Relaxed structures from a DFT study of a vacancy of Ga next to a vacancy of O in InGaZnO4 (P2/m)

They can include metastable forms and reference structures, such as a clean host or a free molecule. Learned potentials proposed many of the starting structures, and made any amorphous part.

A periodic cell (Ga23In24O95Zn24, charge -1), relaxed in HSE06:
166
Lattice="-6.6269 -7.6318 8.5523 -6.6422 7.5823 -8.6074 -3.3892 -9.5682 -8.6349" pbc="T T T"
Zn -10.016 -1.97 -17.097
O -9.957 -2.264 -15.102
Ga -8.375 -2.989 -14.709
O -13.304 -5.777 -12.856
O -6.691 -5.784 -12.765
O -8.342 -2.947 -12.781
O -8.32 2.761 -12.77
O -10.016 -5.766 -12.683
O -11.679 -2.935 -12.653
O -10.005 -0.074 -12.649
In -11.674 -4.828 -11.662
In -8.36 -4.828 -11.67
In -6.693 -1.977 -11.673
In -10.009 -1.942 -11.714
In -8.391 0.859 -11.689
O -11.725 -6.76 -10.675
O -6.729 -3.875 -10.66
O -8.309 -1.051 -10.65
O -8.391 -6.714 -10.556
O -10.013 -3.861 -10.555
Zn -11.68 -6.739 -8.702
Zn -6.7 -3.843 -8.67
Zn -8.342 -1.001 -8.687
Ga -8.367 -6.749 -8.603
Ga -10.01 -3.87 -8.623
Ga -5.036 -0.984 -8.611
Ga -6.689 1.856 -8.629
O -6.798 -7.751 -8.499
Zn -5 -6.727 -8.483
O -8.415 -4.856 -8.405
O -4.982 -4.708 -8.43
O -10.056 -1.995 -8.395
O -6.72 3.725 -8.435
O -9.986 -7.672 -8.325
O -11.612 -4.802 -8.301
O -6.627 -1.893 -8.29
O -8.288 0.944 -8.294
O -13.472 -7.691 -8.229
O -13.369 -9.731 -6.495
O -6.734 -9.614 -6.472
O -8.396 -6.762 -6.471
O -5.219 -6.522 -6.487
O -3.475 -3.813 -6.456
O -11.681 -1.026 -6.455
O -8.349 4.686 -6.47
O -11.574 -6.7 -6.371
O -10.03 -3.882 -6.439
O -13.228 -3.815 -6.361
O -6.644 -3.76 -6.352
O -5.062 -0.968 -6.431
O -6.696 1.859 -6.45
O -9.961 -9.566 -6.349
O -8.275 -0.943 -6.337
O -9.917 1.89 -6.307
O -4.889 4.701 -6.315
Ga -8.33 -10.524 -6.178
Ga -9.963 -7.686 -6.159
Ga -11.62 -4.811 -6.167
Ga -8.292 0.936 -6.158
Zn -11.641 -10.606 -6.064
Zn -13.145 -7.851 -6.118
Zn -8.313 -4.823 -6.086
Ga -5.066 -4.783 -6.116
Ga -6.659 -1.901 -6.141
Zn -5.018 -10.505 -6.033
Zn -6.641 -7.677 -6.049
Zn -9.979 -1.945 -6.048
Zn -3.369 -1.875 -6.04
Zn -4.998 0.96 -6.027
Zn -6.646 3.799 -6.041
O -8.339 -10.506 -4.226
O -13.321 -7.679 -4.206
O -10.008 -7.684 -4.221
O -11.652 -4.836 -4.238
O -5.02 -4.764 -4.185
O -13.297 -1.97 -4.207
O -6.663 -1.922 -4.196
O -8.275 0.922 -4.209
O -10.011 -13.4 -4.073
O -11.624 -10.56 -4.077
O -6.677 -7.664 -4.063
O -8.304 -4.791 -4.092
O -9.962 -1.909 -4.056
O -3.302 -1.918 -4.065
O -11.619 0.904 -4.056
O -4.961 0.966 -4.049
In -8.332 -12.411 -3.2
In -9.927 1.869 -3.178
In -9.99 -9.582 -3.092
In -11.663 -6.732 -3.129
In -8.324 -6.711 -3.088
In -4.988 -6.715 -3.124
In -13.308 -3.891 -3.136
In -9.976 -3.859 -3.101
In -6.661 -3.842 -3.073
In -3.354 -3.833 -3.08
In -8.302 -0.979 -3.066
In -4.992 -0.97 -3.087
In -11.656 -12.466 -3.004
In -6.68 -9.562 -3.047
In -11.629 -0.998 -2.997
In -1.67 -0.974 -2.987
In -6.635 1.889 -3.046
In -3.317 1.892 -2.982
O -11.703 -14.373 -2.054
O -8.252 -14.284 -2.08
O -6.739 -11.505 -2.052
O -8.37 -8.627 -2.08
O -10.013 -5.785 -2.117
O -3.37 -5.691 -2.054
O -11.656 -2.968 -2.118
O -5.026 -2.876 -2.076
O -6.661 -0.033 -2.07
O -9.906 -11.484 -1.96
O -11.661 -8.622 -2.01
O -13.329 -5.805 -2.035
O -6.65 -5.751 -1.972
O -8.309 -2.891 -1.966
O -1.682 -2.931 -1.965
O -3.362 -0.041 -1.955
O -5.052 -8.623 -1.916
O -9.909 0.043 -1.943
Ga -8.368 -14.354 -0.241
Zn -6.681 -11.473 -0.084
Zn -8.325 -8.598 -0.098
Zn -9.967 -5.767 -0.125
Zn -3.359 -5.729 -0.094
Zn -11.611 -2.938 -0.116
Zn -5.001 -2.886 -0.101
Zn -6.633 -0.035 -0.089
O -9.884 -15.236 0.038
Ga -10.017 -11.473 -0.026
Ga -5.032 -8.61 -0.005
Ga -6.668 -5.758 -0.033
Ga -8.316 -2.913 -0.018
Ga -1.691 -2.876 0.009
Ga -9.956 -0.068 -0.007
Ga -3.346 -0.039 0.003
O -11.701 -6.737 0.123
O -11.497 -1.022 0.135
O -1.768 -1.02 0.098
O -10.046 -9.578 0.155
O -5.062 -6.725 0.206
O -6.702 -3.881 0.177
O -8.334 -1.028 0.183
O -6.636 -9.539 0.312
O -8.263 -6.671 0.27
O -9.898 -3.847 0.26
O -3.304 -3.799 0.321
O -4.95 -0.965 0.33
O -8.393 -12.564 0.384
O -8.328 -2.946 2.142
O -6.696 -5.771 2.159
O -9.889 -5.732 2.248
O -8.254 -8.557 2.25
O -4.928 -2.845 2.313
Ga -3.298 -3.802 2.439
Zn -8.367 -12.2 2.485
Ga -6.633 -9.51 2.472
Ga -8.283 -6.685 2.497
Ga -9.918 -3.864 2.487
Zn -4.994 -6.679 2.563
Zn -6.632 -3.851 2.576
O -8.296 -6.698 4.427
In -6.646 -5.75 5.619
O -6.658 -7.676 6.564

A periodic cell (Ga23In24O95Zn24, charge +2, net moment 1 μB), relaxed in HSE06:
166
Lattice="-6.6269 -7.6318 8.5523 -6.6422 7.5823 -8.6074 -3.3892 -9.5682 -8.6349" pbc="T T T"
O -9.059 -0.585 -14.267
O -9.595 -0.283 -13.118
O -13.315 -5.808 -12.856
O -8.402 -2.955 -12.863
O -6.681 -5.803 -12.751
O -11.596 -2.909 -12.779
O -10.014 -5.807 -12.684
O -8.299 2.776 -12.746
In -11.676 -4.87 -11.7
In -8.352 -4.881 -11.681
In -9.998 -2.061 -11.621
In -8.243 0.928 -11.624
O -11.736 -6.782 -10.663
O -6.77 -3.854 -10.693
O -8.376 -1.017 -10.741
O -10.022 -3.922 -10.577
O -8.385 -6.742 -10.548
Zn -11.695 -6.735 -8.684
Zn -6.705 -3.845 -8.682
Zn -8.338 -1.003 -8.703
Ga -13.383 -9.601 -8.564
Ga -6.729 -9.583 -8.617
Ga -8.376 -6.744 -8.596
Ga -10.017 -3.888 -8.608
Ga -11.651 -1.025 -8.641
Ga -5.035 -0.991 -8.597
Ga -6.669 1.849 -8.584
Ga -8.314 4.694 -8.601
O -6.789 -7.734 -8.487
Zn -4.999 -6.719 -8.48
O -4.989 -4.719 -8.466
O -10.051 -2.001 -8.509
O -8.414 -4.853 -8.419
O -8.278 0.936 -8.367
O -6.708 3.731 -8.379
O -9.997 -7.663 -8.306
O -11.624 -4.802 -8.316
O -6.641 -1.899 -8.331
O -13.501 -7.683 -8.206
O -6.792 -9.557 -6.454
O -8.408 -6.739 -6.465
O -5.157 -6.545 -6.457
O -10.04 -3.858 -6.475
O -11.66 -1.027 -6.501
O -13.243 -9.687 -6.45
O -9.96 -9.556 -6.374
O -13.232 -3.808 -6.38
O -3.48 -3.842 -6.446
O -8.28 -0.956 -6.36
O -5.071 -0.992 -6.445
O -6.712 1.81 -6.438
O -9.913 1.854 -6.352
O -8.347 4.634 -6.444
O -11.599 -6.675 -6.349
O -6.632 -3.768 -6.341
O -4.88 4.678 -6.281
Ga -8.361 -10.527 -6.191
Ga -9.984 -7.667 -6.169
Ga -11.625 -4.793 -6.158
Ga -14.76 -10.677 -6.147
Zn -5.266 -10.639 -6.076
Zn -13.224 -7.769 -6.089
Zn -6.66 -7.609 -6.058
Zn -8.324 -4.801 -6.085
Ga -5.065 -4.797 -6.095
Ga -6.663 -1.912 -6.125
Zn -3.371 -1.895 -6.07
Ga -8.302 0.902 -6.11
Zn -11.567 -10.622 -6.019
Zn -9.97 -1.945 -6.03
Zn -4.993 0.924 -6.001
Zn -6.636 3.735 -6.026
O -8.332 -10.51 -4.244
O -13.274 -7.659 -4.15
O -9.999 -7.685 -4.226
O -11.638 -4.789 -4.216
O -5.028 -4.805 -4.151
O -13.272 -1.971 -4.233
O -6.673 -1.909 -4.18
O -8.311 0.895 -4.166
O -10.012 -13.382 -4.101
O -6.637 -7.625 -4.059
O -8.32 -4.774 -4.093
O -3.318 -1.937 -4.082
O -11.607 0.913 -4.073
O -11.615 -10.564 -4.05
O -9.95 -1.905 -4.047
O -4.949 0.936 -4.018
In -8.334 -12.414 -3.2
In -13.29 -9.593 -3.11
In -9.979 -9.58 -3.073
In -6.674 -9.558 -3.125
In -11.617 -6.712 -3.116
In -8.356 -6.697 -3.11
In -13.275 -3.848 -3.108
In -9.978 -3.839 -3.059
In -6.688 -3.808 -3.087
In -3.349 -3.843 -3.095
In -11.63 -0.994 -3.078
In -4.988 -0.988 -3.055
In -9.947 1.856 -3.113
In -11.652 -12.467 -2.98
In -5.136 -6.63 -2.958
In -8.318 -0.98 -3.003
In -6.636 1.858 -3.016
In -3.306 1.87 -2.96
O -3.358 -5.829 -2.16
O -11.675 -14.394 -2.056
O -8.297 -14.295 -2.065
O -6.688 -11.475 -2.119
O -8.335 -8.617 -2.109
O -10.006 -5.764 -2.094
O -5.009 -2.914 -2.077
O -9.892 -11.486 -1.965
O -11.651 -8.613 -2
O -4.961 -8.585 -2.041
O -13.27 -5.744 -2.002
O -11.654 -2.885 -2.046
O -6.662 -0.054 -2.034
O -6.737 -5.703 -1.931
O -8.316 -2.886 -1.947
O -1.677 -2.89 -1.941
O -3.293 -0.083 -1.915
O -10.028 0.001 -1.851
Ga -8.401 -14.356 -0.221
Zn -6.678 -11.476 -0.127
Zn -8.322 -8.605 -0.126
Zn -9.979 -5.758 -0.103
Zn -3.339 -5.751 -0.113
Zn -11.626 -2.908 -0.061
Zn -4.995 -2.892 -0.098
Zn -6.651 -0.036 -0.052
Ga -10.019 -11.481 -0.029
Ga -6.691 -5.744 0.016
Ga -8.326 -2.904 0
O -11.692 -6.743 0.142
O -5.064 -6.724 0.09
O -9.889 -15.281 0.157
O -10.036 -9.589 0.157
O -6.606 -9.53 0.237
O -6.707 -3.864 0.208
O -8.386 -1.023 0.17
O -8.279 -6.683 0.303
O -9.921 -3.822 0.278
O -3.28 -3.817 0.287
O -4.928 -0.967 0.326
O -8.394 -12.559 0.363
O -1.679 -0.981 0.359
O -11.677 -0.908 0.548
O -6.674 -5.788 2.134
O -8.239 -8.588 2.245
O -9.898 -5.75 2.247
O -8.334 -2.943 2.152
O -4.906 -2.852 2.289
Ga -6.616 -9.516 2.431
Ga -8.284 -6.708 2.446
Ga -3.316 -3.855 2.444
Zn -8.358 -12.191 2.484
Ga -9.893 -3.902 2.509
Zn -6.625 -3.851 2.55
Zn -4.982 -6.695 2.558
O -8.297 -6.7 4.389
In -8.304 -8.612 5.453
In -6.654 -5.731 5.527
O -6.671 -7.681 6.498
Zn -6.666 -7.572 8.435

A periodic cell (Ga23In24O95Zn24, charge +1, net moment 2 μB), relaxed in HSE06:
166
Lattice="-6.6269 -7.6318 8.5523 -6.6422 7.5823 -8.6074 -3.3892 -9.5682 -8.6349" pbc="T T T"
Ga -8.427 -2.998 -14.734
O -9.175 -0.307 -14.194
O -9.675 -0.16 -12.996
O -13.312 -5.802 -12.853
O -6.683 -5.801 -12.752
O -8.391 -2.939 -12.793
O -10.015 -5.801 -12.678
O -11.606 -2.912 -12.728
O -8.298 2.771 -12.737
In -11.677 -4.863 -11.693
In -8.35 -4.867 -11.681
In -6.682 -1.974 -11.683
In -9.993 -2.063 -11.599
In -8.245 0.933 -11.588
O -11.735 -6.78 -10.663
O -6.749 -3.864 -10.677
O -8.371 -1.01 -10.706
O -8.381 -6.736 -10.544
O -10.024 -3.933 -10.544
Zn -11.701 -6.752 -8.684
Zn -6.699 -3.851 -8.679
Zn -8.335 -1.006 -8.687
Ga -13.401 -9.622 -8.573
Ga -6.713 -9.599 -8.613
Ga -8.369 -6.754 -8.593
Ga -10.016 -3.9 -8.591
Ga -11.65 -1.025 -8.633
Ga -5.033 -0.995 -8.606
Ga -6.663 1.851 -8.579
Ga -8.313 4.692 -8.603
O -6.786 -7.746 -8.481
Zn -4.995 -6.729 -8.478
O -10.051 -2.008 -8.481
O -8.406 -4.864 -8.397
O -4.984 -4.723 -8.429
O -8.276 0.938 -8.357
O -6.709 3.725 -8.409
O -9.994 -7.666 -8.307
O -11.627 -4.818 -8.297
O -6.634 -1.904 -8.315
O -13.499 -7.69 -8.218
O -13.4 -9.717 -6.457
O -8.401 -6.765 -6.457
O -5.169 -6.551 -6.456
O -10.039 -3.875 -6.467
O -11.663 -1.029 -6.496
O -8.346 4.652 -6.463
O -9.961 -9.574 -6.364
O -6.712 -9.611 -6.449
O -13.237 -3.818 -6.377
O -3.47 -3.842 -6.438
O -8.277 -0.951 -6.36
O -5.066 -0.986 -6.44
O -6.705 1.825 -6.445
O -11.605 -6.706 -6.346
O -6.633 -3.769 -6.333
O -9.908 1.871 -6.35
O -4.892 4.683 -6.297
Ga -8.325 -10.526 -6.189
Ga -9.983 -7.688 -6.168
Ga -11.63 -4.815 -6.163
Zn -11.658 -10.597 -6.059
Zn -5.005 -10.565 -6.102
Zn -13.232 -7.815 -6.086
Zn -6.647 -7.658 -6.064
Zn -8.317 -4.821 -6.086
Ga -5.063 -4.8 -6.109
Ga -6.658 -1.909 -6.13
Zn -3.367 -1.895 -6.068
Ga -8.297 0.914 -6.121
Zn -9.97 -1.952 -6.039
Zn -4.989 0.936 -6.005
Zn -6.636 3.765 -6.03
O -8.329 -10.511 -4.241
O -9.995 -7.69 -4.224
O -11.638 -4.808 -4.226
O -5.022 -4.802 -4.156
O -13.275 -1.97 -4.237
O -6.669 -1.909 -4.183
O -8.298 0.904 -4.179
O -10.009 -13.382 -4.104
O -11.623 -10.561 -4.075
O -13.286 -7.662 -4.148
O -6.633 -7.633 -4.058
O -8.311 -4.781 -4.092
O -9.945 -1.911 -4.059
O -3.317 -1.933 -4.082
O -11.602 0.913 -4.082
O -4.952 0.944 -4.023
In -8.333 -12.415 -3.198
In -9.985 -9.587 -3.09
In -6.668 -9.566 -3.122
In -11.62 -6.724 -3.121
In -8.347 -6.706 -3.108
In -13.275 -3.854 -3.12
In -9.973 -3.846 -3.069
In -6.682 -3.81 -3.084
In -3.347 -3.84 -3.091
In -11.621 -0.995 -3.073
In -4.987 -0.981 -3.058
In -9.94 1.856 -3.125
In -11.655 -12.466 -3.004
In -5.114 -6.636 -2.981
In -8.314 -0.976 -3.018
In -6.633 1.866 -3.016
In -3.306 1.876 -2.963
O -11.674 -14.388 -2.057
O -8.295 -14.298 -2.071
O -6.701 -11.485 -2.099
O -8.337 -8.627 -2.11
O -10.002 -5.774 -2.102
O -3.365 -5.807 -2.133
O -11.649 -2.906 -2.081
O -5.012 -2.905 -2.077
O -9.903 -11.489 -1.967
O -11.655 -8.626 -2.005
O -4.959 -8.575 -2.017
O -13.259 -5.75 -1.999
O -1.677 -2.899 -1.955
O -6.661 -0.05 -2.034
O -6.72 -5.71 -1.935
O -8.31 -2.879 -1.949
O -3.304 -0.074 -1.925
O -9.991 0.007 -1.882
Ga -8.398 -14.366 -0.227
Zn -6.679 -11.484 -0.114
Zn -8.319 -8.608 -0.127
Zn -9.976 -5.759 -0.107
Zn -3.342 -5.743 -0.099
Zn -11.622 -2.918 -0.084
Zn -4.994 -2.886 -0.095
Ga -10.016 -11.486 -0.03
Ga -6.688 -5.742 0.013
Ga -8.328 -2.901 0.003
Zn -6.647 -0.04 -0.048
O -9.888 -15.289 0.144
O -11.688 -6.75 0.138
O -5.064 -6.724 0.12
O -10.035 -9.594 0.158
O -6.606 -9.535 0.246
O -6.706 -3.862 0.199
O -8.384 -1.015 0.203
O -8.274 -6.684 0.294
O -9.915 -3.829 0.254
O -3.285 -3.811 0.279
O -4.924 -0.96 0.334
O -1.683 -0.993 0.272
O -8.398 -12.568 0.363
O -11.648 -0.956 0.362
O -6.68 -5.779 2.135
O -8.339 -2.943 2.144
O -8.241 -8.581 2.24
O -9.898 -5.735 2.241
O -4.908 -2.852 2.289
Ga -6.62 -9.52 2.434
Ga -8.289 -6.698 2.446
Ga -3.304 -3.828 2.446
Zn -8.361 -12.22 2.493
Zn -4.981 -6.687 2.548
Ga -9.914 -3.874 2.503
Zn -6.63 -3.837 2.546
O -8.302 -6.697 4.386
In -8.304 -8.611 5.462
In -6.653 -5.732 5.523
O -6.669 -7.673 6.478
Zn -6.653 -7.591 8.436

A periodic cell (Ga23In24O95Zn24, charge +2, net moment 1 μB), relaxed in HSE06:
166
Lattice="-6.6269 -7.6318 8.5523 -6.6422 7.5823 -8.6074 -3.3892 -9.5682 -8.6349" pbc="T T T"
O -9.936 -2.128 -14.859
O -13.318 -5.794 -12.848
O -6.702 -5.785 -12.791
O -8.367 -2.942 -12.769
O -8.317 2.772 -12.757
O -10.012 -5.791 -12.661
O -11.644 -2.936 -12.668
O -10.017 -0.088 -12.67
In -11.687 -4.865 -11.663
In -8.349 -4.861 -11.656
In -6.692 -1.969 -11.674
In -10.019 -2.045 -11.586
In -8.286 0.927 -11.634
O -11.737 -6.786 -10.658
O -6.709 -3.884 -10.664
O -8.373 -1.002 -10.701
O -8.346 -6.75 -10.544
O -10.013 -3.925 -10.535
Zn -4.995 -6.761 -8.726
Zn -11.679 -6.743 -8.686
Zn -6.693 -3.862 -8.677
Zn -8.339 -0.999 -8.682
Ga -13.39 -9.62 -8.609
Ga -6.703 -9.594 -8.627
Ga -8.351 -6.742 -8.605
Ga -10.011 -3.887 -8.587
Ga -5.048 -0.99 -8.619
Ga -6.674 1.86 -8.604
Ga -8.314 4.705 -8.611
O -10.051 -2 -8.466
O -6.717 -7.709 -8.392
O -8.399 -4.861 -8.401
O -6.712 3.733 -8.423
O -9.964 -7.662 -8.313
O -11.622 -4.81 -8.298
O -6.637 -1.919 -8.336
O -8.274 0.941 -8.341
O -13.509 -7.69 -8.213
O -4.994 -4.84 -8.244
O -13.342 -9.708 -6.466
O -6.735 -9.619 -6.456
O -8.38 -6.748 -6.461
O -10.033 -3.868 -6.469
O -11.669 -1.028 -6.493
O -5.075 -0.984 -6.457
O -6.705 1.844 -6.45
O -8.338 4.675 -6.456
O -9.946 -9.565 -6.375
O -11.566 -6.694 -6.369
O -13.229 -3.811 -6.381
O -3.45 -3.785 -6.443
O -8.276 -0.942 -6.363
O -5.087 -6.555 -6.259
O -6.647 -3.753 -6.342
O -9.904 1.888 -6.349
O -4.91 4.703 -6.298
Ga -8.336 -10.535 -6.178
Ga -9.958 -7.683 -6.168
Ga -11.623 -4.802 -6.171
Ga -14.912 -10.65 -6.142
Zn -11.614 -10.598 -6.077
Zn -13.139 -7.821 -6.113
Zn -6.703 -7.7 -6.065
Zn -8.33 -4.805 -6.075
Ga -5.048 -4.68 -6.104
Ga -6.67 -1.889 -6.119
Ga -8.295 0.928 -6.134
Zn -5.075 -10.565 -6.044
Zn -9.972 -1.94 -6.048
Zn -3.37 -1.846 -6.043
Zn -5.004 0.941 -6.034
Zn -6.648 3.765 -6.015
O -8.35 -10.517 -4.223
O -13.333 -7.659 -4.198
O -10 -7.688 -4.23
O -11.647 -4.81 -4.239
O -5.022 -4.795 -4.184
O -13.29 -1.961 -4.24
O -6.668 -1.915 -4.184
O -8.296 0.909 -4.188
O -9.999 -13.377 -4.135
O -11.627 -10.537 -4.092
O -6.641 -7.642 -4.085
O -8.308 -4.782 -4.093
O -9.947 -1.911 -4.067
O -3.322 -1.915 -4.066
O -11.594 0.908 -4.107
O -4.973 0.939 -4.049
In -8.345 -12.42 -3.182
In -11.665 -12.458 -3.11
In -9.998 -9.585 -3.072
In -6.687 -9.571 -3.081
In -11.639 -6.718 -3.14
In -8.344 -6.705 -3.108
In -13.285 -3.855 -3.131
In -9.977 -3.845 -3.083
In -6.681 -3.821 -3.074
In -3.348 -3.83 -3.081
In -11.626 -0.994 -3.086
In -4.994 -0.975 -3.052
In -1.676 -0.969 -3.063
In -9.94 1.858 -3.143
In -3.319 1.875 -3.058
In -5.072 -6.675 -2.996
In -8.315 -0.976 -3.033
In -6.637 1.868 -3.024
O -11.682 -14.378 -2.141
O -8.316 -14.316 -2.072
O -6.736 -11.504 -2.069
O -8.355 -8.622 -2.103
O -10.012 -5.771 -2.115
O -3.357 -5.761 -2.098
O -11.654 -2.905 -2.096
O -5.018 -2.903 -2.078
O -11.677 -8.611 -2.026
O -5.024 -8.608 -1.956
O -13.285 -5.761 -2.026
O -6.697 -5.729 -1.954
O -8.318 -2.884 -1.955
O -1.676 -2.894 -1.967
O -6.666 -0.044 -2.045
O -9.969 -11.53 -1.941
O -9.989 0.013 -1.902
O -3.314 -0.022 -1.931
Ga -8.406 -14.368 -0.231
Zn -6.684 -11.48 -0.094
Zn -8.34 -8.612 -0.115
Zn -9.984 -5.756 -0.128
Zn -3.339 -5.73 -0.086
Zn -11.632 -2.908 -0.107
Zn -4.989 -2.879 -0.095
Zn -6.638 -0.035 -0.064
Ga -10.033 -11.508 -0.014
Ga -5.024 -8.609 -0.004
Ga -6.682 -5.746 -0.007
Ga -8.327 -2.899 -0.012
O -10.067 -9.613 0.118
O -11.699 -6.745 0.126
O -5.06 -6.718 0.147
O -9.925 -15.253 0.185
O -6.707 -3.863 0.187
O -8.376 -1.011 0.185
O -1.69 -0.988 0.21
O -6.631 -9.535 0.276
O -8.28 -6.675 0.28
O -9.924 -3.822 0.271
O -3.279 -3.794 0.288
O -11.623 -0.954 0.348
O -4.916 -0.945 0.313
O -8.418 -12.58 0.381
O -6.686 -5.776 2.13
O -8.338 -2.936 2.138
O -8.257 -8.571 2.222
O -9.908 -5.734 2.237
O -4.906 -2.845 2.276
Ga -6.63 -9.509 2.43
Ga -8.293 -6.69 2.42
Ga -3.295 -3.814 2.446
Zn -8.347 -12.185 2.489
Zn -4.976 -6.678 2.516
Ga -9.924 -3.871 2.451
Zn -6.623 -3.839 2.51
O -8.302 -6.703 4.365
In -6.642 -5.74 5.456
O -6.66 -7.643 6.487
Zn -6.643 -7.583 8.458

A periodic cell (Ga23In24O95Zn24, charge +1, net moment 2 μB), relaxed in HSE06:
166
Lattice="-6.6269 -7.6318 8.5523 -6.6422 7.5823 -8.6074 -3.3892 -9.5682 -8.6349" pbc="T T T"
O -9.929 -2.167 -14.978
O -13.308 -5.782 -12.85
O -6.702 -5.783 -12.789
O -8.345 -2.943 -12.786
O -8.327 2.773 -12.761
O -10.009 -5.779 -12.66
O -11.659 -2.933 -12.672
O -10.033 -0.091 -12.672
In -11.675 -4.838 -11.656
In -8.356 -4.836 -11.653
In -6.687 -1.971 -11.663
In -10.013 -1.944 -11.661
In -8.395 0.858 -11.707
O -11.734 -6.774 -10.664
O -6.701 -3.892 -10.659
O -8.312 -1.045 -10.656
O -10.009 -3.868 -10.555
O -8.354 -6.737 -10.548
Zn -4.99 -6.76 -8.697
Zn -11.675 -6.74 -8.691
Zn -6.699 -3.858 -8.675
Zn -8.334 -1.004 -8.683
Ga -13.383 -9.628 -8.619
Ga -6.706 -9.593 -8.626
Ga -8.356 -6.738 -8.609
Ga -10.013 -3.87 -8.615
Ga -5.042 -0.991 -8.614
Ga -6.689 1.848 -8.639
Ga -8.313 4.706 -8.605
O -6.729 -7.708 -8.413
O -8.408 -4.854 -8.41
O -10.053 -1.994 -8.413
O -6.715 3.72 -8.432
O -9.965 -7.665 -8.32
O -11.614 -4.803 -8.311
O -5.001 -4.825 -8.268
O -6.624 -1.921 -8.301
O -8.28 0.937 -8.297
O -13.5 -7.693 -8.222
O -13.338 -9.714 -6.491
O -6.733 -9.615 -6.468
O -8.384 -6.748 -6.469
O -10.033 -3.88 -6.456
O -3.452 -3.789 -6.455
O -11.679 -1.033 -6.467
O -8.328 4.684 -6.457
O -9.947 -9.562 -6.373
O -11.568 -6.695 -6.383
O -5.123 -6.536 -6.381
O -13.23 -3.824 -6.378
O -5.066 -0.979 -6.443
O -6.697 1.849 -6.436
O -6.649 -3.761 -6.339
O -8.272 -0.946 -6.343
O -9.904 1.895 -6.326
O -4.905 4.699 -6.307
Ga -8.334 -10.53 -6.177
Ga -9.96 -7.68 -6.161
Ga -11.622 -4.807 -6.167
Ga -14.906 -10.654 -6.138
Zn -11.614 -10.6 -6.075
Zn -13.143 -7.827 -6.116
Zn -6.703 -7.695 -6.053
Zn -8.332 -4.807 -6.071
Ga -5.046 -4.681 -6.088
Zn -9.974 -1.945 -6.061
Ga -6.665 -1.893 -6.124
Ga -8.291 0.93 -6.149
Zn -5.069 -10.555 -6.032
Zn -3.367 -1.851 -6.034
Zn -5.004 0.946 -6.03
Zn -6.644 3.764 -6.013
O -8.348 -10.511 -4.223
O -13.328 -7.674 -4.209
O -10.004 -7.685 -4.228
O -11.652 -4.823 -4.236
O -5.013 -4.78 -4.19
O -13.3 -1.977 -4.232
O -6.662 -1.925 -4.184
O -8.29 0.909 -4.191
O -9.998 -13.38 -4.126
O -11.623 -10.542 -4.091
O -6.656 -7.652 -4.088
O -8.303 -4.79 -4.088
O -9.948 -1.92 -4.069
O -3.32 -1.917 -4.059
O -11.596 0.904 -4.102
O -4.968 0.945 -4.044
In -8.338 -12.416 -3.189
In -9.933 1.862 -3.159
In -11.662 -12.461 -3.098
In -9.995 -9.582 -3.076
In -6.68 -9.565 -3.063
In -11.663 -6.726 -3.132
In -8.329 -6.709 -3.096
In -4.99 -6.721 -3.066
In -13.305 -3.887 -3.125
In -9.98 -3.857 -3.091
In -6.666 -3.842 -3.068
In -3.348 -3.83 -3.061
In -11.629 -1.005 -3.088
In -4.996 -0.974 -3.057
In -1.674 -0.971 -3.052
In -8.311 -0.984 -3.046
In -6.638 1.876 -3.032
In -3.32 1.882 -3.044
O -11.681 -14.379 -2.129
O -8.298 -14.309 -2.085
O -6.742 -11.504 -2.061
O -8.362 -8.626 -2.093
O -10.016 -5.781 -2.116
O -3.362 -5.699 -2.053
O -11.66 -2.926 -2.105
O -5.024 -2.888 -2.07
O -6.669 -0.04 -2.052
O -11.664 -8.619 -2.016
O -13.331 -5.797 -2.042
O -6.654 -5.754 -1.971
O -8.315 -2.894 -1.96
O -1.674 -2.889 -1.956
O -9.962 -11.527 -1.94
O -5.064 -8.631 -1.915
O -9.98 0.01 -1.911
O -3.32 -0.022 -1.93
Ga -8.391 -14.365 -0.244
Zn -6.684 -11.479 -0.087
Zn -8.338 -8.612 -0.108
Zn -9.981 -5.763 -0.129
Zn -3.341 -5.725 -0.084
Zn -11.63 -2.927 -0.116
Zn -4.99 -2.88 -0.093
Zn -6.637 -0.035 -0.073
Ga -10.031 -11.507 -0.013
Ga -5.033 -8.614 0.002
Ga -6.668 -5.757 -0.032
Ga -8.322 -2.908 -0.02
O -9.91 -15.25 0.131
O -10.063 -9.611 0.127
O -11.706 -6.745 0.121
O -5.057 -6.723 0.194
O -6.704 -3.874 0.181
O -8.367 -1.02 0.176
O -1.695 -0.988 0.195
O -6.643 -9.542 0.308
O -8.271 -6.674 0.274
O -9.918 -3.83 0.268
O -3.281 -3.783 0.317
O -11.608 -0.978 0.315
O -4.921 -0.946 0.316
O -8.415 -12.583 0.381
O -6.692 -5.772 2.144
O -8.335 -2.938 2.136
O -8.26 -8.566 2.235
O -9.904 -5.736 2.235
O -4.911 -2.84 2.287
Ga -6.636 -9.517 2.439
Ga -8.289 -6.688 2.434
Ga -3.29 -3.806 2.444
Zn -8.353 -12.199 2.493
Zn -4.98 -6.678 2.512
Ga -9.92 -3.873 2.456
Zn -6.622 -3.843 2.517
O -8.303 -6.701 4.378
In -6.638 -5.743 5.476
O -6.654 -7.652 6.494
Zn -6.634 -7.587 8.48
